Relaxed structures from a DFT study of the reaction O-H* + SiH4 → O-SiH3* + H2 (first ligand exchange) on hydroxylated α-Al2O3(0001), with 15.3 bridging OH per nm²

They can include metastable forms and reference structures, such as a clean host or a free molecule. Learned potentials proposed many of the starting structures, and made any amorphous part.

A slab (Al49H25O84Si), relaxed in r2SCAN+rVV10 with the first 35 atoms held:
159
Lattice="12.5758 0 0 -6.2879 10.891 0 0 0 25" pbc="T T F"
Al 0.001 0 6
Al 8.085 1.556 6
Al 3.594 3.112 6
Al -0.897 4.668 6
Al 7.187 6.224 6
Al 2.696 7.78 6
Al -1.796 9.335 6
O 11.002 0.59 6.137
O 1.299 1.069 6.137
O 3.871 1.453 6.137
O 6.511 2.146 6.137
O 9.383 2.625 6.137
O -0.621 3.009 6.137
O 2.019 3.702 6.137
O 4.892 4.181 6.137
O 7.464 4.565 6.137
O -2.472 5.258 6.137
O 0.401 5.737 6.137
O 2.972 6.121 6.137
O 5.612 6.814 6.137
O -4.091 7.293 6.137
O -1.519 7.677 6.137
O 1.121 8.369 6.137
O 3.994 8.848 6.137
O 6.565 9.233 6.137
O -3.37 9.925 6.137
O -0.498 10.404 6.137
O 2.074 10.789 6.137
Al 5.391 1.038 7.002
Al 0.899 2.594 7.002
Al 8.984 4.149 7.002
Al 4.492 5.705 7.002
Al 0.001 7.261 7.002
Al -4.491 8.817 7.002
Al 3.594 10.373 7.002
Al 2.696 0.519 7.281
Al 10.78 2.075 7.28
Al 6.289 3.631 7.281
Al 1.798 5.187 7.28
Al -2.694 6.743 7.281
Al 5.39 8.298 7.281
Al 0.899 9.854 7.281
O 4.276 0.065 8.28
O 6.789 0.559 8.278
O 9.598 0.933 8.279
O -0.216 1.621 8.28
O 2.297 2.115 8.278
O 5.106 2.489 8.279
O 7.868 3.177 8.28
O 10.382 3.671 8.278
O 0.615 4.045 8.278
O 3.377 4.733 8.28
O 5.891 5.227 8.278
O 8.699 5.6 8.278
O -1.114 6.289 8.28
O 1.399 6.782 8.278
O 4.208 7.156 8.279
O 6.97 7.845 8.28
O -3.092 8.338 8.278
O -0.284 8.712 8.279
O 2.479 9.4 8.28
O 4.992 9.894 8.278
O -4.775 10.268 8.279
Al -0.897 4.666 9.149
Al 8.086 1.555 9.151
Al 3.595 3.11 9.151
Al 7.187 6.222 9.15
Al 2.696 7.778 9.151
Al -1.796 9.334 9.151
Al -6.287 10.89 9.151
Al 5.387 1.038 9.612
Al 0.896 2.594 9.611
Al 8.98 4.15 9.612
Al 4.489 5.705 9.612
Al -0.003 7.262 9.611
Al -4.494 8.818 9.611
Al 3.591 10.373 9.611
O 8.36 0.121 10.463
O 11.185 0.478 10.467
O 1.112 0.964 10.466
O 3.869 1.677 10.463
O 6.694 2.034 10.467
O 9.197 2.52 10.466
O -0.624 3.232 10.461
O 2.204 3.59 10.466
O 4.706 4.076 10.467
O 7.461 4.788 10.463
O -2.288 5.146 10.469
O 0.214 5.632 10.466
O 2.97 6.344 10.463
O 5.796 6.701 10.467
O 8.297 7.188 10.464
O -1.522 7.899 10.465
O 1.305 8.257 10.467
O 3.807 8.743 10.466
O 6.563 9.456 10.464
O -3.186 9.814 10.466
O -0.684 10.299 10.466
Al 2.696 0.517 11.387
Al 10.78 2.073 11.386
Al 6.29 3.629 11.388
Al 1.799 5.185 11.386
Al -2.698 6.742 11.386
Al 5.391 8.297 11.387
Al 0.9 9.853 11.387
Al 12.553 0.021 11.722
Al 8.062 1.576 11.722
Al 3.572 3.132 11.722
Al -0.918 4.684 11.717
Al 7.164 6.243 11.721
Al 2.673 7.799 11.722
Al -1.818 9.356 11.722
O 6.937 0.443 12.608
O 9.603 1.1 12.567
O -0.424 1.542 12.627
O 2.447 2 12.61
H 0.329 2.157 12.647
O 5.113 2.655 12.568
O 7.662 3.097 12.628
O -2.045 3.558 12.608
O 0.623 4.208 12.562
O 3.17 4.653 12.629
O 6.041 5.111 12.611
O 8.706 5.769 12.568
O -1.313 6.211 12.629
O 1.546 6.667 12.608
H -0.561 6.83 12.627
O 4.214 7.322 12.568
O 6.763 7.765 12.627
O -2.949 8.225 12.601
H 7.516 8.38 12.647
O -0.277 8.876 12.565
O 2.271 9.32 12.628
O 5.141 9.778 12.61
O -4.769 10.435 12.568
O -2.219 10.876 12.629
H 4.822 0.599 12.651
H 8.415 3.712 12.65
H 3.923 5.268 12.651
H 3.025 9.935 12.651
H 7.329 0.161 13.438
H 2.843 1.714 13.436
H -1.653 3.276 13.438
H 6.436 4.828 13.439
H 1.933 6.384 13.439
H 5.537 9.494 13.437
H 9.772 1.356 13.474
H 5.281 2.913 13.474
H 0.797 4.443 13.472
H 8.861 6.032 13.475
H 4.382 7.579 13.474
H -2.595 7.959 13.453
H -0.106 9.116 13.475
H -4.603 10.696 13.473
H -0.981 4.754 15.133
H -0.319 7.106 15.106
H -2.687 6.507 15.188
Si -1.312 6.121 15.591
H -1.281 6.123 17.078

A slab (Al49H25O84Si), relaxed in r2SCAN+rVV10 with the first 35 atoms held:
159
Lattice="12.5758 0 0 -6.2879 10.891 0 0 0 25" pbc="T T F"
Al 0.001 0 6
Al 8.085 1.556 6
Al 3.594 3.112 6
Al -0.897 4.668 6
Al 7.187 6.224 6
Al 2.696 7.78 6
Al -1.796 9.335 6
O 11.002 0.59 6.137
O 1.299 1.069 6.137
O 3.871 1.453 6.137
O 6.511 2.146 6.137
O 9.383 2.625 6.137
O -0.621 3.009 6.137
O 2.019 3.702 6.137
O 4.892 4.181 6.137
O 7.464 4.565 6.137
O -2.472 5.258 6.137
O 0.401 5.737 6.137
O 2.972 6.121 6.137
O 5.612 6.814 6.137
O -4.091 7.293 6.137
O -1.519 7.677 6.137
O 1.121 8.369 6.137
O 3.994 8.848 6.137
O 6.565 9.233 6.137
O -3.37 9.925 6.137
O -0.498 10.404 6.137
O 2.074 10.789 6.137
Al 5.391 1.038 7.002
Al 0.899 2.594 7.002
Al 8.984 4.149 7.002
Al 4.492 5.705 7.002
Al 0.001 7.261 7.002
Al -4.491 8.817 7.002
Al 3.594 10.373 7.002
Al 2.695 0.518 7.28
Al 10.78 2.075 7.281
Al 6.29 3.631 7.28
Al 1.796 5.188 7.281
Al -2.693 6.742 7.281
Al 5.39 8.298 7.28
Al 0.899 9.854 7.281
O 4.273 0.068 8.283
O 6.787 0.56 8.278
O 9.598 0.932 8.279
O -0.216 1.62 8.28
O 2.296 2.115 8.28
O 5.104 2.488 8.279
O 7.87 3.176 8.28
O 10.385 3.67 8.279
O 0.614 4.043 8.28
O 3.376 4.734 8.278
O 5.892 5.226 8.275
O 8.702 5.599 8.278
O -1.115 6.291 8.279
O 1.399 6.784 8.277
O 4.209 7.156 8.278
O 6.972 7.843 8.28
O -3.093 8.34 8.278
O -0.284 8.715 8.278
O 2.48 9.401 8.28
O 4.992 9.893 8.276
O -4.776 10.269 8.28
Al 3.592 3.114 9.144
Al 7.191 6.218 9.15
Al 6.287 10.889 9.146
Al 8.086 1.554 9.151
Al -0.897 4.67 9.158
Al 2.695 7.778 9.154
Al -1.794 9.334 9.152
Al 5.386 1.041 9.612
Al 0.895 2.597 9.609
Al 8.988 4.147 9.613
Al 4.49 5.709 9.607
Al -0.002 7.266 9.614
Al -4.492 8.811 9.61
Al 3.587 10.37 9.611
O 8.359 0.122 10.463
O 11.184 0.47 10.467
O 1.105 0.965 10.472
O 3.859 1.682 10.47
O 6.694 2.034 10.466
O 9.201 2.518 10.469
O -0.617 3.218 10.472
O 2.201 3.597 10.473
O 4.712 4.075 10.456
O 7.467 4.784 10.461
O -2.28 5.135 10.469
O 0.212 5.632 10.46
O 2.973 6.351 10.457
O 5.802 6.694 10.464
O 8.305 7.183 10.466
O -1.522 7.907 10.461
O 1.306 8.266 10.464
O 3.809 8.742 10.467
O 6.561 9.447 10.461
O -3.191 9.815 10.466
O -0.691 10.306 10.469
Al 2.685 0.52 11.374
Al 10.784 2.067 11.391
Al 6.296 3.627 11.386
Al 1.796 5.219 11.391
Al -2.679 6.734 11.385
Al 5.391 8.277 11.387
Al 0.896 9.856 11.39
Al 8.066 1.575 11.722
Al 3.586 3.151 11.703
Al -0.891 4.672 11.738
Al 7.176 6.236 11.721
Al 2.678 7.812 11.733
Al -1.827 9.366 11.727
Al 6.249 10.87 11.714
O 4.043 0.013 12.622
O 6.934 0.451 12.607
H 4.799 0.625 12.647
O 9.606 1.097 12.57
O 2.394 2.065 12.622
O 5.106 2.651 12.562
O 7.665 3.096 12.626
O -2.014 3.539 12.619
H 8.412 3.717 12.649
O 0.653 4.335 12.629
O 3.196 4.672 12.608
O 6.044 5.107 12.604
H 3.94 5.299 12.62
O 8.717 5.758 12.565
O -1.315 6.207 12.612
O 1.529 6.701 12.574
H -0.55 6.806 12.645
O 4.219 7.307 12.557
O 6.771 7.754 12.626
O -2.943 8.224 12.613
H 7.531 8.36 12.644
O -0.287 8.899 12.571
O 2.271 9.332 12.629
O 5.134 9.748 12.607
O -4.768 10.448 12.556
O -0.438 1.483 12.65
H 0.398 1.963 12.666
H 3.018 9.954 12.653
H 1.076 3.508 12.873
H 7.316 0.17 13.441
H 6.421 4.826 13.442
H 1.742 6.353 13.442
H -2.537 7.931 13.433
H 5.513 9.468 13.443
H 9.767 1.363 13.474
H 2.781 1.775 13.453
H 5.26 2.911 13.471
H -1.625 3.286 13.46
H 8.892 6.003 13.473
H 4.387 7.517 13.475
H -0.107 9.132 13.481
H -4.577 10.621 13.476
H 3.961 3.343 15.135
H 1.805 4.489 15.171
H 3.884 5.777 15.169
Si 3.215 4.534 15.614
H 3.252 4.502 17.101

A slab (Al49H25O84Si), relaxed in r2SCAN+rVV10 with the first 35 atoms held:
159
Lattice="12.5758 0 0 -6.2879 10.891 0 0 0 25" pbc="T T F"
Al 0.001 0 6
Al 8.085 1.556 6
Al 3.594 3.112 6
Al -0.897 4.668 6
Al 7.187 6.224 6
Al 2.696 7.78 6
Al -1.796 9.335 6
O 11.002 0.59 6.137
O 1.299 1.069 6.137
O 3.871 1.453 6.137
O 6.511 2.146 6.137
O 9.383 2.625 6.137
O -0.621 3.009 6.137
O 2.019 3.702 6.137
O 4.892 4.181 6.137
O 7.464 4.565 6.137
O -2.472 5.258 6.137
O 0.401 5.737 6.137
O 2.972 6.121 6.137
O 5.612 6.814 6.137
O -4.091 7.293 6.137
O -1.519 7.677 6.137
O 1.121 8.369 6.137
O 3.994 8.848 6.137
O 6.565 9.233 6.137
O -3.37 9.925 6.137
O -0.498 10.404 6.137
O 2.074 10.789 6.137
Al 5.391 1.038 7.002
Al 0.899 2.594 7.002
Al 8.984 4.149 7.002
Al 4.492 5.705 7.002
Al 0.001 7.261 7.002
Al -4.491 8.817 7.002
Al 3.594 10.373 7.002
Al 2.695 0.518 7.281
Al 10.78 2.073 7.281
Al 6.289 3.631 7.28
Al 1.798 5.188 7.28
Al -2.695 6.743 7.28
Al 5.39 8.299 7.282
Al 0.9 9.854 7.281
O 4.276 0.067 8.28
O 6.789 0.561 8.278
O 9.599 0.934 8.278
O -0.215 1.622 8.284
O 2.297 2.115 8.28
O 5.107 2.49 8.28
O 7.869 3.177 8.28
O 10.383 3.67 8.278
O 0.616 4.044 8.281
O 3.375 4.73 8.28
O 5.889 5.224 8.279
O 8.699 5.599 8.276
O -1.113 6.289 8.279
O 1.399 6.781 8.277
O 4.206 7.153 8.279
O 6.97 7.846 8.278
O -3.091 8.34 8.275
O -0.283 8.712 8.278
O 2.478 9.401 8.278
O 4.992 9.895 8.277
O -4.775 10.27 8.28
Al 3.594 3.111 9.144
Al -0.897 4.667 9.143
Al 7.186 6.224 9.147
Al -1.795 9.335 9.148
Al 8.089 1.554 9.153
Al 2.696 7.779 9.155
Al 6.288 10.887 9.159
Al 5.393 1.038 9.611
Al 0.894 2.589 9.613
Al 8.978 4.149 9.609
Al 4.489 5.709 9.614
Al 0.002 7.265 9.608
Al -4.497 8.821 9.611
Al 3.592 10.37 9.614
O 8.36 0.124 10.46
O 11.186 0.479 10.47
O 1.112 0.966 10.473
O 3.869 1.676 10.462
O 6.693 2.04 10.47
O 9.197 2.522 10.466
O -0.62 3.233 10.471
O 2.193 3.587 10.483
O 4.694 4.08 10.477
O 7.464 4.791 10.461
O -2.288 5.148 10.461
O 0.213 5.633 10.469
O 2.965 6.322 10.467
O 5.8 6.702 10.464
O 8.308 7.187 10.452
O -1.517 7.9 10.461
O 1.311 8.249 10.465
O 3.806 8.738 10.457
O 6.563 9.458 10.464
O -3.183 9.815 10.464
O -0.679 10.298 10.465
Al 2.692 0.513 11.383
Al 10.777 2.068 11.391
Al 6.293 3.644 11.394
Al 1.788 5.188 11.385
Al -2.693 6.747 11.379
Al 5.388 8.293 11.413
Al 0.913 9.845 11.384
Al 12.548 0.008 11.738
Al 8.057 1.58 11.726
Al 3.591 3.118 11.705
Al -0.934 4.681 11.702
Al 7.185 6.257 11.712
Al 2.704 7.79 11.728
Al -1.81 9.358 11.719
O 6.938 0.438 12.611
H 4.84 0.591 12.644
O 9.598 1.106 12.569
O -0.43 1.537 12.636
O 2.471 1.997 12.635
O 5.124 2.659 12.57
O 7.656 3.107 12.629
O -2.052 3.558 12.607
O 0.585 4.254 12.637
O 6.035 5.146 12.592
O 8.72 5.77 12.561
O -1.309 6.216 12.621
O 1.566 6.666 12.622
H -0.57 6.85 12.609
O 4.229 7.372 12.607
O 6.792 7.774 12.608
O -2.943 8.229 12.593
H 7.536 8.397 12.627
O -0.272 8.87 12.561
O 2.276 9.316 12.613
O 5.117 9.776 12.589
O -4.763 10.44 12.566
O -2.211 10.879 12.626
H 0.325 2.144 12.686
H 8.411 3.719 12.659
O 3.161 4.622 12.652
H 4.45 6.433 12.699
H 3.041 9.915 12.652
H 7.338 0.145 13.433
H 2.913 1.639 13.409
H -1.648 3.274 13.431
H 2.675 4.306 13.418
H 5.357 9.416 13.445
H 9.771 1.349 13.477
H 5.307 2.919 13.472
H 0.542 4.759 13.453
H 6.369 4.904 13.458
H 8.87 6.04 13.467
H 1.998 6.492 13.461
H -2.603 7.967 13.451
H -0.096 9.114 13.469
H -4.61 10.667 13.483
H -0.311 7.203 15.13
H -0.958 4.848 15.165
H -2.672 6.591 15.181
Si -1.304 6.216 15.613
H -1.296 6.227 17.099

A slab (Al49H25O84Si), relaxed in r2SCAN+rVV10 with the first 35 atoms held:
159
Lattice="12.5758 0 0 -6.2879 10.891 0 0 0 25" pbc="T T F"
Al 0.001 0 6
Al 8.085 1.556 6
Al 3.594 3.112 6
Al -0.897 4.668 6
Al 7.187 6.224 6
Al 2.696 7.78 6
Al -1.796 9.335 6
O 11.002 0.59 6.137
O 1.299 1.069 6.137
O 3.871 1.453 6.137
O 6.511 2.146 6.137
O 9.383 2.625 6.137
O -0.621 3.009 6.137
O 2.019 3.702 6.137
O 4.892 4.181 6.137
O 7.464 4.565 6.137
O -2.472 5.258 6.137
O 0.401 5.737 6.137
O 2.972 6.121 6.137
O 5.612 6.814 6.137
O -4.091 7.293 6.137
O -1.519 7.677 6.137
O 1.121 8.369 6.137
O 3.994 8.848 6.137
O 6.565 9.233 6.137
O -3.37 9.925 6.137
O -0.498 10.404 6.137
O 2.074 10.788 6.137
Al 5.39 1.038 7.002
Al 0.899 2.594 7.002
Al 8.984 4.149 7.002
Al 4.492 5.705 7.002
Al 0.001 7.261 7.002
Al -4.49 8.817 7.002
Al 3.594 10.373 7.002
Al 2.695 0.519 7.281
Al 10.78 2.075 7.281
Al 6.289 3.631 7.281
Al 1.798 5.187 7.281
Al -2.694 6.743 7.281
Al 5.39 8.299 7.281
Al 0.899 9.854 7.281
O 4.275 0.065 8.28
O 6.789 0.559 8.278
O 9.598 0.933 8.279
O -0.216 1.621 8.28
O 2.297 2.115 8.278
O 5.106 2.489 8.279
O 7.868 3.177 8.281
O 10.382 3.671 8.278
O 0.615 4.045 8.279
O 3.377 4.733 8.28
O 5.89 5.227 8.278
O 8.7 5.6 8.279
O -1.114 6.289 8.28
O 1.399 6.782 8.278
O 4.208 7.156 8.279
O 6.97 7.845 8.28
O -3.092 8.338 8.278
O -0.284 8.712 8.279
O 2.479 9.401 8.28
O 4.992 9.894 8.278
O -4.775 10.268 8.279
Al -0.897 4.666 9.149
Al 8.086 1.555 9.151
Al 3.595 3.11 9.151
Al 7.187 6.222 9.151
Al 2.696 7.778 9.151
Al -1.795 9.334 9.151
Al -6.287 10.89 9.151
Al 5.387 1.038 9.612
Al 0.897 2.594 9.611
Al 8.98 4.15 9.611
Al 4.489 5.706 9.611
Al -0.002 7.262 9.611
Al -4.494 8.818 9.611
Al 3.59 10.373 9.611
O 8.36 0.121 10.464
O 11.185 0.478 10.468
O 1.112 0.965 10.466
O 3.869 1.676 10.464
O 6.694 2.034 10.468
O 9.197 2.521 10.466
O -0.624 3.232 10.462
O 2.204 3.59 10.467
O 4.706 4.076 10.466
O 7.462 4.788 10.463
O -2.288 5.146 10.469
O 0.214 5.632 10.466
O 2.97 6.344 10.463
O 5.796 6.701 10.468
O 8.297 7.188 10.464
O -1.522 7.899 10.464
O 1.305 8.257 10.467
O 3.807 8.744 10.466
O 6.563 9.456 10.463
O -3.187 9.814 10.467
O -0.684 10.299 10.466
Al 2.696 0.518 11.387
Al 10.78 2.073 11.386
Al 6.289 3.629 11.387
Al 1.799 5.185 11.386
Al -2.697 6.742 11.386
Al 5.391 8.297 11.387
Al 0.9 9.852 11.387
Al 12.553 0.02 11.722
Al 8.062 1.576 11.723
Al 3.572 3.132 11.722
Al -0.918 4.684 11.718
Al 7.164 6.243 11.722
Al 2.673 7.799 11.722
Al -1.819 9.356 11.722
O 6.937 0.443 12.609
O 9.604 1.1 12.568
O -0.424 1.542 12.627
O 2.448 1.999 12.61
H 0.329 2.157 12.648
O 5.112 2.656 12.568
O 7.662 3.097 12.628
O -2.044 3.558 12.609
O 0.623 4.209 12.562
O 3.17 4.653 12.628
O 6.041 5.111 12.61
O 8.707 5.769 12.568
O -1.312 6.212 12.628
O 1.546 6.667 12.607
H -0.561 6.832 12.625
O 4.214 7.322 12.568
O 6.764 7.765 12.627
O -2.949 8.225 12.601
H 7.517 8.38 12.647
O -0.277 8.876 12.565
O 2.271 9.32 12.628
O 5.142 9.778 12.61
O -4.77 10.437 12.569
O -2.22 10.876 12.629
H 4.822 0.599 12.651
H 8.415 3.712 12.65
H 3.922 5.269 12.651
H 3.023 9.935 12.651
H 7.326 0.159 13.439
H 2.847 1.713 13.435
H -1.649 3.271 13.436
H 6.437 4.826 13.437
H 1.932 6.384 13.439
H 5.539 9.492 13.435
H 9.772 1.358 13.474
H 5.279 2.916 13.473
H 0.794 4.445 13.473
H 8.865 6.031 13.476
H 4.38 7.582 13.473
H -2.595 7.959 13.453
H -0.107 9.118 13.474
H -4.607 10.702 13.473
H -0.939 4.764 15.13
H -0.267 7.115 15.103
H -2.635 6.527 15.199
Si -1.259 6.132 15.592
H -1.219 6.131 17.079

A slab (Al49H23O84Si), relaxed in r2SCAN+rVV10 with the first 35 atoms held:
157
Lattice="12.5758 0 0 -6.2879 10.891 0 0 0 25" pbc="T T F"
Al 0.001 0 6
Al 8.085 1.556 6
Al 3.594 3.112 6
Al -0.897 4.668 6
Al 7.187 6.224 6
Al 2.696 7.78 6
Al -1.796 9.335 6
O 11.002 0.59 6.137
O 1.299 1.069 6.137
O 3.871 1.453 6.137
O 6.511 2.146 6.137
O 9.383 2.625 6.137
O -0.621 3.009 6.137
O 2.019 3.702 6.137
O 4.892 4.181 6.137
O 7.464 4.565 6.137
O -2.472 5.258 6.137
O 0.401 5.737 6.137
O 2.972 6.121 6.137
O 5.612 6.814 6.137
O -4.091 7.293 6.137
O -1.519 7.677 6.137
O 1.121 8.369 6.137
O 3.994 8.848 6.137
O 6.565 9.233 6.137
O -3.37 9.925 6.137
O -0.498 10.404 6.137
O 2.074 10.789 6.137
Al 5.391 1.038 7.002
Al 0.899 2.594 7.002
Al 8.984 4.149 7.002
Al 4.492 5.705 7.002
Al 0.001 7.261 7.002
Al -4.491 8.817 7.002
Al 3.594 10.373 7.002
Al 2.695 0.519 7.28
Al 10.78 2.075 7.281
Al 6.289 3.63 7.28
Al 1.797 5.187 7.281
Al -2.693 6.742 7.281
Al 5.389 8.3 7.281
Al 0.9 9.855 7.28
O 4.278 0.063 8.279
O 6.789 0.56 8.278
O 9.597 0.936 8.278
O -0.214 1.622 8.279
O 2.298 2.114 8.275
O 5.106 2.489 8.279
O 7.866 3.179 8.283
O 10.38 3.672 8.277
O 0.616 4.046 8.279
O 3.377 4.734 8.283
O 5.889 5.226 8.279
O 8.697 5.6 8.279
O -1.111 6.287 8.282
O 1.403 6.781 8.281
O 4.204 7.154 8.285
O 6.969 7.846 8.278
O -3.091 8.337 8.275
O -0.279 8.71 8.278
O 2.477 9.403 8.278
O 4.992 9.896 8.276
O -4.773 10.269 8.276
Al 3.593 3.11 9.146
Al 7.183 6.225 9.146
Al -1.791 9.329 9.148
Al 0.002 0 9.153
Al 8.087 1.555 9.153
Al -0.897 4.664 9.15
Al 2.694 7.786 9.155
Al 5.391 1.031 9.609
Al 0.894 2.593 9.611
Al 8.978 4.152 9.611
Al 4.486 5.708 9.613
Al 0.007 7.258 9.614
Al -4.492 8.821 9.606
Al 3.593 10.379 9.614
O 8.362 0.125 10.464
O 11.188 0.488 10.463
O 1.116 0.965 10.466
O 3.869 1.665 10.46
O 6.692 2.034 10.467
O 9.191 2.526 10.469
O -0.626 3.236 10.457
O 2.205 3.581 10.465
O 4.701 4.075 10.469
O 7.454 4.793 10.471
O -2.288 5.147 10.465
O 0.225 5.635 10.48
O 2.967 6.328 10.492
O 5.795 6.707 10.467
O 8.304 7.187 10.453
O -1.517 7.895 10.459
O 1.315 8.247 10.471
O 3.806 8.743 10.456
O 6.569 9.466 10.453
O -3.18 9.807 10.462
O -0.676 10.293 10.464
Al 2.697 0.499 11.387
Al 10.778 2.08 11.389
Al 6.281 3.631 11.375
Al 1.806 5.169 11.41
Al -2.696 6.739 11.379
Al 5.401 8.332 11.388
Al 0.916 9.845 11.385
Al -0.016 0.035 11.732
Al 8.056 1.584 11.729
Al 3.562 3.088 11.711
Al -0.915 4.692 11.72
Al 7.173 6.264 11.707
Al 2.714 7.779 11.729
Al -1.809 9.349 11.716
O 6.941 0.438 12.612
H 4.836 0.582 12.644
O 9.598 1.121 12.571
O -0.421 1.559 12.625
O 2.441 1.972 12.605
H 0.328 2.178 12.642
O 5.117 2.661 12.555
O 7.639 3.121 12.623
O -2.045 3.57 12.607
H 8.396 3.732 12.649
O 0.626 4.21 12.551
O 3.16 4.589 12.644
O 5.988 5.169 12.62
O 8.695 5.765 12.567
O -1.321 6.217 12.621
H -0.615 6.884 12.599
O 4.26 7.458 12.606
O 6.786 7.784 12.601
O -2.939 8.22 12.6
H 7.534 8.403 12.637
O -0.268 8.862 12.558
O 2.278 9.305 12.617
O 5.125 9.817 12.573
O -4.763 10.424 12.559
O -2.21 10.865 12.625
H 3.984 5.09 12.665
O 1.624 6.667 12.702
H 3.047 9.901 12.663
H 4.672 6.658 12.938
H 7.332 0.15 13.441
H 2.816 1.7 13.445
H -1.666 3.289 13.443
H -2.563 7.945 13.439
H 5.353 9.454 13.431
H 9.778 1.349 13.482
H 5.299 2.846 13.475
H 0.796 4.405 13.477
H 6.375 4.875 13.45
H 8.858 6.038 13.469
H -0.106 9.096 13.472
H -4.598 10.647 13.474
Si 1.641 6.682 14.332
H 1.057 5.419 14.872
H 2.989 6.825 14.926
H 0.782 7.771 14.872

A slab (Al49H23O84Si), relaxed in r2SCAN+rVV10 with the first 35 atoms held:
157
Lattice="12.5758 0 0 -6.2879 10.891 0 0 0 25" pbc="T T F"
Al 0.001 0 6
Al 8.085 1.556 6
Al 3.594 3.112 6
Al -0.897 4.668 6
Al 7.187 6.224 6
Al 2.696 7.78 6
Al -1.796 9.335 6
O 11.002 0.59 6.137
O 1.299 1.069 6.137
O 3.871 1.453 6.137
O 6.511 2.146 6.137
O 9.383 2.625 6.137
O -0.621 3.009 6.137
O 2.019 3.702 6.137
O 4.892 4.181 6.137
O 7.464 4.565 6.137
O -2.472 5.258 6.137
O 0.401 5.737 6.137
O 2.972 6.121 6.137
O 5.612 6.814 6.137
O -4.091 7.293 6.137
O -1.519 7.677 6.137
O 1.121 8.369 6.137
O 3.994 8.848 6.137
O 6.565 9.233 6.137
O -3.37 9.925 6.137
O -0.498 10.404 6.137
O 2.074 10.788 6.137
Al 5.39 1.038 7.002
Al 0.899 2.594 7.002
Al 8.984 4.149 7.002
Al 4.492 5.705 7.002
Al 0.001 7.261 7.002
Al -4.49 8.817 7.002
Al 3.594 10.373 7.002
Al 2.695 0.519 7.28
Al 10.78 2.075 7.281
Al 6.289 3.631 7.281
Al 1.797 5.187 7.282
Al -2.694 6.742 7.281
Al 5.391 8.299 7.281
Al 0.899 9.855 7.28
O 4.276 0.065 8.279
O 6.789 0.559 8.278
O 9.598 0.933 8.279
O -0.215 1.622 8.28
O 2.298 2.116 8.277
O 5.107 2.489 8.278
O 7.869 3.177 8.281
O 10.382 3.671 8.277
O 0.616 4.047 8.28
O 3.376 4.735 8.283
O 5.89 5.226 8.276
O 8.699 5.6 8.278
O -1.112 6.288 8.283
O 1.4 6.783 8.28
O 4.205 7.154 8.283
O 6.97 7.845 8.279
O -3.092 8.338 8.277
O -0.282 8.711 8.279
O 2.478 9.402 8.279
O 4.992 9.895 8.278
O -4.774 10.268 8.278
Al 7.186 6.222 9.15
Al 2.693 7.782 9.148
Al -1.794 9.333 9.148
Al 0.002 0.001 9.151
Al 8.086 1.555 9.152
Al 3.595 3.11 9.15
Al -0.897 4.664 9.152
Al 5.389 1.037 9.611
Al 0.897 2.596 9.612
Al 8.981 4.15 9.611
Al 4.487 5.705 9.615
Al 0 7.261 9.613
Al -4.494 8.819 9.609
Al 3.593 10.375 9.611
O 8.362 0.119 10.466
O 11.187 0.48 10.467
O 1.113 0.966 10.465
O 3.871 1.674 10.463
O 6.696 2.031 10.468
O 9.198 2.52 10.466
O -0.624 3.235 10.458
O 2.208 3.588 10.465
O 4.708 4.075 10.464
O 7.463 4.788 10.463
O -2.287 5.147 10.466
O 0.222 5.639 10.48
O 2.958 6.341 10.481
O 5.799 6.701 10.461
O 8.297 7.188 10.462
O -1.522 7.899 10.461
O 1.307 8.258 10.47
O 3.808 8.742 10.46
O 6.565 9.458 10.46
O -3.187 9.814 10.465
O -0.683 10.298 10.464
Al 2.695 0.518 11.387
Al 10.782 2.077 11.387
Al 6.292 3.628 11.388
Al 1.804 5.174 11.406
Al -2.703 6.74 11.381
Al 5.399 8.301 11.384
Al 0.902 9.851 11.386
Al 12.554 0.022 11.723
Al 8.065 1.574 11.724
Al 3.578 3.127 11.719
Al -0.917 4.694 11.722
Al 7.161 6.243 11.721
Al 2.689 7.795 11.712
Al -1.822 9.357 11.716
O 0.626 4.215 12.55
O 4.237 7.323 12.535
O 6.942 0.436 12.609
H 4.821 0.601 12.649
O 9.607 1.103 12.569
O -0.421 1.546 12.625
O 2.447 2 12.607
H 0.336 2.156 12.64
O 5.117 2.651 12.567
O 7.663 3.096 12.628
O -2.04 3.563 12.61
O 3.175 4.644 12.623
O 6.039 5.11 12.609
O 8.704 5.766 12.565
O -1.324 6.221 12.622
H -0.618 6.887 12.594
O 6.769 7.767 12.623
O -2.947 8.225 12.603
H 7.525 8.378 12.647
O -0.28 8.873 12.561
O 2.274 9.305 12.633
O 5.138 9.782 12.602
O -4.768 10.436 12.565
O -2.219 10.875 12.626
H 8.415 3.711 12.651
H 3.92 5.267 12.653
O 1.593 6.688 12.693
H 3.03 9.917 12.67
H 7.324 0.158 13.445
H 2.833 1.721 13.44
H -1.65 3.28 13.441
H 6.431 4.829 13.439
H -2.568 7.948 13.44
H 5.508 9.491 13.439
H 9.773 1.36 13.476
H 5.278 2.913 13.473
H 0.819 4.384 13.475
H 8.872 6.023 13.471
H 4.4 7.488 13.462
H -0.134 9.128 13.472
H -4.601 10.685 13.474
Si 1.593 6.712 14.318
H 1.157 5.404 14.886
H 2.925 7.003 14.91
H 0.646 7.721 14.862
